Relaxed structures: Pm-3m AuZn(110) on Im-3 IrAs3(110)

4 cells of AuZn(110) on 1 of IrAs3(110), with [1-1-2] along [1-1-1]; the film is strained by −4.4% and −4.4% in the plane and +5.5% along its normal. The learned potential PET-MAD placed the film on the substrate, for up to three pairs of terminations. DFT then relaxed up to 6 Å on each side of the interface, with the rest of the substrate held and the rest of the film rigid, and the same atoms of each slab alone.

The strained slab of Pm-3m AuZn(110) alone (24 Au and 24 Zn atoms), relaxed in r2SCAN+rVV10:
48
Lattice="7.3547 0 0 -2.4516 6.9341 0 0 0 25.6" pbc="T T F"
Zn 5.204 0.956 6.76
Zn 2.756 2.687 6.761
Zn 0.301 4.423 6.76
Zn -2.147 6.154 6.759
Au 2.754 0.088 6.935
Au 0.303 1.822 6.945
Au 5.206 3.555 6.935
Au 2.755 5.289 6.945
Zn 1.531 0.951 9.16
Zn -0.926 2.689 9.16
Zn 3.982 4.418 9.16
Zn 1.525 6.156 9.16
Au 6.431 0.086 9.362
Au 3.98 1.82 9.376
Au 1.528 3.553 9.363
Au -0.923 5.287 9.375
Au 2.752 0.085 11.55
Au 0.301 1.818 11.534
Au 5.204 3.551 11.55
Au 2.753 5.285 11.534
Zn 5.206 0.95 11.694
Zn 2.751 2.686 11.694
Zn 0.303 4.417 11.693
Zn -2.152 6.153 11.693
Au 6.426 0.078 13.962
Zn 1.523 0.945 13.962
Au 3.974 1.812 13.962
Zn -0.929 2.678 13.962
Au 1.523 3.545 13.962
Zn 3.974 4.412 13.962
Au -0.929 5.279 13.962
Zn 1.523 6.145 13.962
Au 2.747 0.08 16.272
Zn 5.2 0.948 16.319
Au 0.295 1.813 16.272
Zn 2.749 2.681 16.319
Au 5.198 3.547 16.272
Zn 0.297 4.415 16.319
Au 2.747 5.28 16.272
Zn -2.154 6.148 16.319
Au 6.428 0.078 18.641
Au 3.976 1.811 18.641
Au 1.525 3.545 18.641
Au -0.927 5.278 18.641
Zn 1.525 0.946 18.793
Zn -0.927 2.679 18.793
Zn 3.976 4.413 18.793
Zn 1.525 6.146 18.793

The interface (48 As, 24 Au, 16 Ir and 24 Zn atoms), relaxed in r2SCAN+rVV10:
112
Lattice="7.3547 0 0 -2.4516 6.9341 0 0 0 50.4" pbc="T T F"
Ir 3.681 5.108 6.618
As 1.724 3.835 6.684
As 3.158 1.511 7.4
As 4.76 3.237 7.443
As 0.355 4.961 8.281
As 0.091 1.532 8.381
As 3.431 6.472 8.512
Ir 3.649 0.026 9.376
Ir -1.178 3.45 9.391
As 1.409 0.552 10.213
As 4.884 5.376 10.234
As 4.877 1.761 10.589
As 0.047 3.671 11.475
As 1.456 5.69 11.464
As 3.445 2.765 12.319
As 6.362 0.702 12.404
Ir 1.226 1.734 12.361
Ir 3.677 5.2 12.361
As -1.458 4.722 13.276
As -0.035 6.735 13.276
As 4.938 1.709 14.148
As 0.993 2.915 14.492
As 2.486 5.026 14.492
Ir 3.677 0 15.364
Ir -1.226 3.467 15.364
As 2.417 1.908 16.236
As 3.91 4.019 16.236
As -0.035 5.225 16.58
As 4.938 0.199 17.452
As 6.362 2.212 17.452
As -1.458 6.232 18.324
Ir 1.226 1.734 18.366
As 1.458 4.169 18.409
Ir 3.677 5.2 18.366
As 3.445 1.255 19.281
As 4.869 3.268 19.281
As 0.035 5.176 20.153
As 0.035 1.559 20.497
As 3.445 6.382 20.497
Ir 3.677 0 21.369
Ir -1.226 3.467 21.369
As 1.458 0.552 22.241
As 4.869 5.375 22.241
As 4.869 1.758 22.585
As 0.035 3.666 23.457
As 1.458 5.679 23.457
As 3.445 2.765 24.329
As 6.362 0.702 24.414
Ir 1.226 1.734 24.372
Ir 3.677 5.2 24.372
As -1.456 4.727 25.276
As -0.026 6.743 25.279
As 4.943 1.719 26.157
As 0.965 2.9 26.515
As 2.462 4.985 26.498
Ir 6.104 3.503 27.376
Ir 1.245 6.924 27.364
As 3.846 3.962 28.241
As 2.43 1.907 28.253
As -0.246 5.415 28.54
As 5.206 0.164 29.315
As 6.337 2.328 29.507
As -2.134 6.488 29.655
Ir 1.171 1.73 30.289
Zn 2.912 3.904 30.549
Zn 0.145 6.454 30.99
Au 5.063 5.157 31.809
Zn 5.78 2.578 31.933
Au 0.729 4.05 31.893
Au 2.563 6.525 31.85
Au 3.193 1.85 32.139
Zn 0.486 0.901 32.493
Zn -0.705 4.748 33.962
Au 4.281 3.68 34.08
Zn 1.826 2.867 34.16
Zn 4.24 6.303 34.22
Zn 4.359 1.043 34.269
Au 1.785 5.419 34.3
Au -0.644 2.106 34.514
Au 1.834 0.31 34.644
Au 0.646 3.788 36.508
Au 5.536 0.265 36.609
Au 3.097 2.046 36.601
Zn 3.106 4.614 36.608
Au -1.82 5.452 36.564
Zn 0.609 1.183 36.84
Zn 5.527 2.895 36.775
Zn 0.649 6.348 36.802
Au 1.831 0.265 39.023
Zn 4.282 1.132 39.023
Au -0.621 1.998 39.023
Zn 1.831 2.865 39.023
Au 4.282 3.732 39.023
Zn -0.621 4.599 39.023
Au 1.831 5.465 39.023
Zn 4.282 6.332 39.023
Au 5.506 0.267 41.333
Au 3.055 2 41.333
Au 0.603 3.734 41.333
Au -1.848 5.467 41.333
Zn 0.605 1.134 41.38
Zn 5.508 2.868 41.38
Zn 3.057 4.601 41.38
Zn 0.605 6.335 41.38
Au 1.833 0.264 43.701
Au -0.619 1.998 43.701
Au 4.284 3.731 43.701
Au 1.833 5.465 43.701
Zn 4.284 1.132 43.854
Zn 1.833 2.866 43.854
Zn -0.619 4.599 43.854
Zn 4.284 6.333 43.854

The slab of Im-3 IrAs3(110) alone (48 As and 16 Ir atoms), relaxed in r2SCAN+rVV10:
64
Lattice="7.3547 0 0 -2.4516 6.9341 0 0 0 38.4" pbc="T T F"
As 1.724 3.835 7.52
Ir 3.681 5.108 7.455
As 3.158 1.511 8.236
As 4.76 3.237 8.279
As 0.355 4.961 9.117
As 0.091 1.532 9.217
As 3.431 6.472 9.348
Ir 3.649 0.026 10.213
Ir -1.178 3.45 10.228
As 1.409 0.552 11.05
As 4.884 5.376 11.071
As 4.877 1.761 11.425
As 0.047 3.671 12.311
As 1.456 5.69 12.3
As 6.362 0.702 13.24
Ir 1.226 1.734 13.198
As 3.445 2.765 13.155
Ir 3.677 5.2 13.198
As -1.458 4.722 14.112
As -0.035 6.735 14.112
As 4.938 1.709 14.984
As 0.993 2.915 15.328
As 2.486 5.026 15.328
Ir 3.677 0 16.2
Ir -1.226 3.467 16.2
As 2.417 1.908 17.072
As 3.91 4.019 17.072
As -0.035 5.225 17.417
As 4.938 0.199 18.288
As 6.362 2.212 18.288
Ir 1.226 1.734 19.203
As 1.458 4.169 19.245
Ir 3.677 5.2 19.203
As -1.458 6.232 19.16
As 3.445 1.255 20.117
As 4.869 3.268 20.117
As 0.035 5.176 20.989
As 0.035 1.559 21.334
As 3.445 6.382 21.334
Ir 3.677 0 22.205
Ir -1.226 3.467 22.205
As 1.458 0.552 23.077
As 4.869 5.375 23.077
As 4.869 1.758 23.422
As 0.035 3.666 24.294
As 1.458 5.679 24.294
Ir 1.226 1.734 25.208
As 3.445 2.765 25.166
Ir 3.677 5.2 25.208
As 6.362 0.702 25.25
As -1.459 4.729 26.063
As -0.022 6.739 26.096
As 4.949 1.72 27
As 0.972 2.914 27.369
As 2.502 4.981 27.374
Ir 6.077 3.544 28.186
Ir 1.258 6.914 28.228
As 2.484 1.949 29.109
As -0.52 5.609 29.105
As 3.86 4.067 29.221
As 5.272 0.166 30.193
As 6.324 2.364 30.321
As -1.969 6.553 30.821
Ir 1.121 1.829 30.981
